Relaxed structures from a DFT study of interstitial Co inside the layer in free-standing monolayer 1T-PtSe2

They can include metastable forms and reference structures, such as a clean host or a free molecule. Learned potentials proposed many of the starting structures, and made any amorphous part.

A slab (CoPt25Se50, charge -2, net moment 3 μB), relaxed in HSE06:
76
Lattice="18.4601 0 0 -9.23 15.9869 0 0 0 19" pbc="T T F"
Pt 7.378 12.784 7.952
Se 7.38 10.396 8.107
Se 5.311 13.982 8.108
Se 9.448 13.981 8.104
Se 16.609 1.042 8.315
Se 1.848 1.069 8.298
Se 5.54 1.067 8.304
Se 9.22 1.066 8.304
Se 12.912 1.067 8.299
Se 0.004 4.251 8.284
Se 3.7 4.255 8.291
Se 7.38 4.254 8.304
Se 11.06 4.253 8.29
Se 14.756 4.251 8.283
Se -1.85 7.458 8.266
Se 1.855 7.458 8.285
Se 5.533 7.453 8.301
Se 9.226 7.451 8.299
Se 12.905 7.456 8.283
Se -3.7 10.667 8.283
Se 0.002 10.667 8.285
Se 3.71 10.667 8.319
Se 11.053 10.665 8.315
Se -5.535 13.855 8.298
Se -1.849 13.866 8.291
Se 1.838 13.855 8.301
Pt 0.005 0 9.602
Pt 14.755 0 9.605
Pt 1.842 3.199 9.6
Pt 5.534 3.195 9.609
Pt 9.226 3.195 9.608
Pt 12.918 3.198 9.6
Pt 16.61 3.196 9.59
Pt -0.005 6.393 9.577
Pt 3.685 6.391 9.602
Pt 7.38 6.393 9.603
Pt 11.075 6.39 9.6
Pt 14.765 6.393 9.576
Pt -1.85 9.588 9.577
Pt 1.842 9.59 9.593
Pt 5.538 9.581 9.609
Pt 9.224 9.58 9.605
Pt 12.919 9.589 9.59
Pt -7.381 12.794 9.602
Pt -3.693 12.785 9.6
Pt -0.006 12.785 9.601
Pt 3.683 12.794 9.609
Pt -5.543 15.984 9.601
Pt -1.85 15.984 9.609
Pt 1.843 15.984 9.603
Co 7.375 12.783 10.415
Se 3.681 2.132 10.905
Se 7.38 2.129 10.917
Se 11.078 2.133 10.906
Se -0.012 2.169 10.919
Se 14.771 2.169 10.918
Se -1.85 5.335 10.879
Se 1.824 5.336 10.902
Se 5.528 5.33 10.907
Se 9.232 5.33 10.906
Se 12.936 5.336 10.9
Se -3.688 8.519 10.879
Se -0.012 8.519 10.88
Se 3.649 8.509 10.922
Se 7.382 8.523 10.899
Se 11.111 8.51 10.918
Se -5.511 11.694 10.919
Se -1.85 11.701 10.902
Se 1.811 11.695 10.921
Se -7.389 14.918 10.894
Se -3.697 14.911 10.905
Se -0.004 14.912 10.907
Se 3.688 14.92 10.899
Se 5.353 11.616 11.048
Se 9.405 11.619 11.038
Se 7.381 15.125 11.037

A slab (CoPt25Se50, charge +2, net moment 3 μB), relaxed in rev-vdW-DF2:
76
Lattice="18.5935 0 0 -9.2967 16.1024 0 0 0 19" pbc="T T F"
Se 7.438 10.47 7.956
Pt 7.436 12.88 8.041
Se 5.351 14.089 7.958
Se 9.523 14.087 7.957
Se 1.844 1.068 8.225
Se 5.571 1.07 8.227
Se 9.304 1.069 8.229
Se 13.03 1.068 8.228
Se 16.733 1.058 8.225
Se 3.705 4.302 8.245
Se 7.437 4.302 8.228
Se 11.17 4.301 8.245
Se 5.575 7.53 8.226
Se 9.299 7.529 8.226
Se 3.733 10.743 8.225
Se 11.142 10.742 8.223
Se -5.59 13.945 8.224
Se -1.859 13.94 8.244
Se 1.872 13.946 8.227
Se -0.013 4.297 8.268
Se 14.888 4.297 8.268
Se -1.859 7.514 8.283
Se 1.85 7.525 8.268
Se 13.025 7.524 8.266
Se -3.722 10.722 8.266
Se 0.004 10.722 8.267
Pt 5.608 9.696 9.549
Pt 9.268 9.696 9.549
Pt 3.764 12.89 9.55
Pt 11.111 12.89 9.547
Pt 9.281 16.06 9.549
Pt 7.437 -0.001 9.554
Pt 1.854 3.213 9.573
Pt 5.577 3.221 9.554
Pt 9.298 3.221 9.555
Pt 13.021 3.213 9.574
Pt 16.734 3.198 9.589
Pt 0.002 6.44 9.602
Pt 3.723 6.449 9.573
Pt 11.152 6.449 9.573
Pt 14.873 6.44 9.602
Pt 7.437 6.454 9.552
Pt -1.859 9.664 9.601
Pt 1.879 9.673 9.589
Pt 12.996 9.672 9.587
Pt -3.728 12.881 9.571
Pt 0.009 12.881 9.574
Pt -5.59 16.096 9.55
Pt 1.871 16.096 9.553
Pt 5.593 16.059 9.552
Co 7.437 12.881 10.493
Se 0.005 2.102 10.892
Se 3.724 2.135 10.882
Se 7.437 2.147 10.876
Se 11.151 2.136 10.884
Se 14.87 2.103 10.894
Se -1.859 5.348 10.924
Se 1.874 5.359 10.91
Se 5.59 5.368 10.883
Se 9.285 5.369 10.882
Se 13.001 5.36 10.91
Se -3.736 8.598 10.923
Se 0.017 8.598 10.924
Se 3.761 8.606 10.893
Se 7.438 8.603 10.894
Se 11.115 8.606 10.891
Se -5.614 11.835 10.89
Se -1.86 11.825 10.909
Se 1.896 11.836 10.893
Se -7.451 15.021 10.892
Se -3.726 15.039 10.881
Se 0.006 15.039 10.883
Se 3.731 15.021 10.896
Se 5.458 11.739 11.044
Se 9.418 11.739 11.042
Se 7.438 15.168 11.044

A slab (CoPt25Se50, charge +1, net moment 2 μB), relaxed in rev-vdW-DF2:
76
Lattice="18.5935 0 0 -9.2967 16.1024 0 0 0 19" pbc="T T F"
Se 7.57 10.406 7.959
Pt 7.278 12.793 7.986
Se 9.377 14.001 8.024
Se 5.354 14.237 7.955
Se 1.818 1.046 8.206
Se 5.56 1.063 8.214
Se 9.301 1.083 8.238
Se 3.706 4.288 8.218
Se 7.448 4.294 8.238
Se 1.861 7.52 8.218
Se 5.6 7.513 8.204
Se 0.006 10.734 8.217
Se 3.761 10.759 8.173
Se -5.623 13.933 8.207
Se -1.871 13.947 8.217
Se 1.868 13.974 8.204
Se 13.025 1.113 8.28
Se 16.704 1.071 8.255
Se -0.023 4.291 8.253
Se 11.178 4.307 8.301
Se 14.876 4.299 8.312
Se -1.862 7.513 8.267
Se 9.335 7.504 8.281
Se 13.02 7.513 8.312
Se -3.733 10.717 8.253
Se 11.139 10.71 8.256
Pt 1.847 3.201 9.547
Pt 5.57 3.213 9.542
Pt 3.729 6.445 9.534
Pt 1.895 9.682 9.521
Pt 5.631 9.692 9.499
Pt -3.742 12.881 9.547
Pt 0.009 12.889 9.533
Pt 3.772 12.912 9.499
Pt 11.084 12.87 9.543
Pt 9.251 16.046 9.542
Pt -5.607 16.086 9.53
Pt -1.87 16.099 9.542
Pt 11.158 0.004 9.563
Pt 14.872 0.002 9.605
Pt 9.296 3.22 9.584
Pt 13.023 3.228 9.641
Pt 16.737 3.211 9.611
Pt -3.706 6.448 9.625
Pt 0.014 6.446 9.57
Pt 7.442 6.441 9.564
Pt 11.166 6.444 9.641
Pt -1.848 9.671 9.569
Pt 9.296 9.66 9.606
Pt 13.008 9.669 9.611
Co 7.399 12.863 10.481
Se 3.769 8.614 10.83
Se 1.908 11.84 10.829
Se 0.013 2.1 10.885
Se 3.71 2.126 10.857
Se 7.421 2.137 10.876
Se 11.142 2.134 10.924
Se -1.828 5.369 10.927
Se 1.882 5.361 10.871
Se 5.575 5.362 10.867
Se 9.278 5.362 10.924
Se -3.701 8.614 10.926
Se 0.043 8.613 10.873
Se 7.421 8.593 10.896
Se -5.613 11.842 10.886
Se -1.853 11.83 10.871
Se -7.472 15.009 10.863
Se -3.741 15.032 10.856
Se -0.006 15.028 10.866
Se 3.714 15.013 10.895
Se 14.892 2.137 10.967
Se 13.032 5.377 10.974
Se 11.157 8.608 10.967
Se 5.439 11.727 11.012
Se 9.388 11.759 11.044
Se 7.44 15.137 11.045

A slab (CoPt25Se50, net moment 3 μB), relaxed in rev-vdW-DF2:
76
Lattice="18.5935 0 0 -9.2967 16.1024 0 0 0 19" pbc="T T F"
Se 7.618 10.391 7.967
Pt 7.216 12.751 8.033
Se 9.325 13.973 8.046
Se 5.374 14.282 7.971
Se 1.808 1.041 8.186
Se 5.549 1.057 8.203
Se 9.286 1.084 8.229
Se 16.688 1.096 8.248
Se -0.022 4.295 8.231
Se 3.708 4.281 8.195
Se 7.441 4.279 8.229
Se -1.859 7.515 8.246
Se 1.871 7.522 8.189
Se 5.612 7.503 8.182
Se -3.728 10.715 8.231
Se 0.013 10.741 8.189
Se 11.152 10.683 8.247
Se 3.776 10.768 8.157
Se -5.632 13.927 8.185
Se -1.876 13.952 8.195
Se 1.868 13.99 8.182
Se 12.998 1.141 8.265
Se 11.164 4.298 8.291
Se 14.867 4.308 8.303
Se 9.347 7.464 8.264
Se 13.024 7.5 8.303
Pt 1.842 3.199 9.524
Pt 5.56 3.204 9.531
Pt 3.734 6.445 9.507
Pt 0.021 6.453 9.544
Pt -1.839 9.674 9.544
Pt 1.903 9.686 9.49
Pt 5.642 9.689 9.481
Pt -3.746 12.877 9.523
Pt 0.011 12.893 9.507
Pt 3.776 12.923 9.481
Pt 11.073 12.851 9.516
Pt 9.229 16.047 9.517
Pt -5.624 16.076 9.512
Pt -1.882 16.095 9.531
Pt 11.146 0.013 9.552
Pt 14.844 0.06 9.596
Pt -1.859 3.229 9.597
Pt 9.286 3.214 9.579
Pt 13.013 3.245 9.637
Pt 7.444 6.425 9.551
Pt 11.176 6.426 9.636
Pt -3.698 6.453 9.618
Pt 9.333 9.604 9.595
Pt -5.571 9.658 9.597
Co 7.441 12.884 10.497
Se 3.694 2.118 10.839
Se 1.884 5.364 10.845
Se 5.566 5.358 10.849
Se 0.054 8.619 10.845
Se 3.772 8.615 10.802
Se -1.851 11.832 10.845
Se 1.909 11.841 10.802
Se -7.499 14.993 10.828
Se -3.756 15.022 10.839
Se -0.014 15.023 10.849
Se 0.008 2.105 10.863
Se 7.407 2.129 10.87
Se 11.136 2.138 10.92
Se -1.814 5.383 10.914
Se 9.279 5.354 10.919
Se -3.683 8.619 10.913
Se 7.429 8.576 10.872
Se -5.611 11.836 10.862
Se 3.705 15.027 10.873
Se 14.886 2.176 10.965
Se 13.045 5.384 10.976
Se 11.187 8.583 10.965
Se 5.447 11.732 10.973
Se 9.401 11.698 11.032
Se 7.395 15.174 11.033

A slab (CoPt25Se50, charge -1, net moment 4 μB), relaxed in rev-vdW-DF2:
76
Lattice="18.5935 0 0 -9.2967 16.1024 0 0 0 19" pbc="T T F"
Se 7.544 10.382 7.989
Pt 7.234 12.763 7.979
Se 5.328 14.224 7.99
Se 9.369 13.998 8.1
Se 1.835 1.058 8.237
Se 3.716 4.281 8.241
Se 1.871 7.515 8.226
Se 5.595 7.49 8.224
Se 0.006 10.745 8.225
Se 3.769 10.764 8.206
Se -5.604 13.942 8.237
Se -1.872 13.959 8.241
Se 1.846 13.983 8.224
Se 5.562 1.064 8.252
Se 9.284 1.084 8.265
Se 12.995 1.128 8.278
Se 16.709 1.084 8.275
Se -0.01 4.29 8.26
Se 7.44 4.278 8.264
Se 11.159 4.295 8.303
Se 14.867 4.3 8.307
Se -1.86 7.514 8.26
Se 9.334 7.47 8.278
Se 13.016 7.505 8.306
Se -3.727 10.728 8.26
Se 11.152 10.708 8.275
Pt 1.886 9.677 9.532
Pt 5.621 9.668 9.523
Pt 3.746 12.916 9.522
Pt 11.147 0.011 9.582
Pt 14.853 0.037 9.596
Pt -1.858 3.224 9.611
Pt 1.849 3.209 9.572
Pt 5.567 3.21 9.578
Pt 9.29 3.217 9.609
Pt 13.015 3.238 9.644
Pt -3.705 6.449 9.621
Pt 0.013 6.45 9.571
Pt 3.726 6.441 9.557
Pt 7.442 6.428 9.581
Pt 11.171 6.432 9.644
Pt 9.317 9.624 9.596
Pt -5.574 9.661 9.61
Pt -1.845 9.669 9.571
Pt -3.734 12.879 9.572
Pt 0.004 12.888 9.557
Pt 11.109 12.865 9.563
Pt -5.605 16.087 9.566
Pt -1.874 16.098 9.578
Pt 9.258 16.07 9.564
Co 7.434 12.88 10.432
Se 0.001 2.133 10.911
Se 3.701 2.131 10.893
Se 7.419 2.136 10.915
Se 11.147 2.142 10.941
Se -1.83 5.382 10.927
Se 1.867 5.373 10.893
Se 5.568 5.365 10.894
Se 9.287 5.362 10.94
Se -3.691 8.606 10.927
Se 0.034 8.608 10.878
Se 3.739 8.608 10.858
Se 7.432 8.582 10.89
Se -5.59 11.816 10.91
Se -1.851 11.813 10.893
Se 1.887 11.817 10.857
Se -7.477 15.006 10.875
Se -3.741 15.021 10.893
Se -0.007 15.022 10.894
Se 3.711 15.027 10.89
Se 14.888 2.174 10.972
Se 13.043 5.383 10.979
Se 11.186 8.586 10.972
Se 5.459 11.74 10.978
Se 9.391 11.719 11.021
Se 7.408 15.155 11.021

A slab (CoPt25Se50, charge -2, net moment 3 μB), relaxed in rev-vdW-DF2:
76
Lattice="18.5935 0 0 -9.2967 16.1024 0 0 0 19" pbc="T T F"
Se 7.439 10.466 8.049
Pt 7.435 12.88 7.968
Se 5.346 14.09 8.054
Se 9.528 14.087 8.05
Se 1.869 1.085 8.296
Se 5.585 1.077 8.313
Se 9.29 1.077 8.315
Se 13.004 1.086 8.3
Se 16.733 1.05 8.302
Se 0.006 4.284 8.296
Se 3.725 4.29 8.308
Se 7.438 4.286 8.314
Se 11.15 4.29 8.312
Se 14.867 4.284 8.299
Se -1.86 7.514 8.286
Se 1.871 7.514 8.296
Se 5.573 7.499 8.296
Se 9.303 7.499 8.299
Se 13.004 7.513 8.299
Se -3.723 10.745 8.297
Se 0.005 10.746 8.297
Se 3.739 10.747 8.301
Se 11.136 10.746 8.302
Se -5.562 13.957 8.297
Se -1.859 13.963 8.31
Se 1.844 13.959 8.299
Pt 3.717 -0.001 9.626
Pt 7.437 -0.001 9.643
Pt 11.156 0 9.63
Pt 1.856 3.221 9.636
Pt 5.577 3.22 9.642
Pt 9.297 3.221 9.644
Pt 13.019 3.221 9.641
Pt 16.734 3.216 9.619
Pt -3.717 6.442 9.619
Pt -0.001 6.442 9.617
Pt 3.717 6.443 9.636
Pt 7.437 6.441 9.627
Pt 11.158 6.443 9.64
Pt -1.859 9.659 9.617
Pt 1.864 9.664 9.618
Pt 5.594 9.665 9.605
Pt 9.282 9.665 9.607
Pt 13.012 9.663 9.619
Pt -3.72 12.879 9.638
Pt 0.001 12.879 9.639
Pt 3.728 12.893 9.607
Pt 11.145 12.893 9.606
Pt 5.573 16.089 9.609
Pt 9.301 16.087 9.605
Co 7.435 12.882 10.425
Se -1.858 5.366 10.941
Se -3.719 8.589 10.941
Se 0.002 8.588 10.94
Se 7.437 8.598 10.929
Se -7.447 15.023 10.928
Se 3.727 15.024 10.932
Se 3.71 2.145 10.96
Se 7.436 2.147 10.972
Se 11.163 2.146 10.963
Se -0.016 2.164 10.965
Se 14.892 2.166 10.969
Se 1.843 5.377 10.963
Se 5.575 5.375 10.96
Se 9.299 5.375 10.962
Se 13.034 5.378 10.967
Se 3.696 8.593 10.965
Se 11.181 8.593 10.968
Se 5.478 11.75 11.032
Se -5.571 11.785 10.966
Se -1.859 11.788 10.965
Se 1.853 11.785 10.967
Se 9.397 11.751 11.032
Se -3.725 15.023 10.961
Se 0.004 15.022 10.962
Se 7.438 15.145 11.032
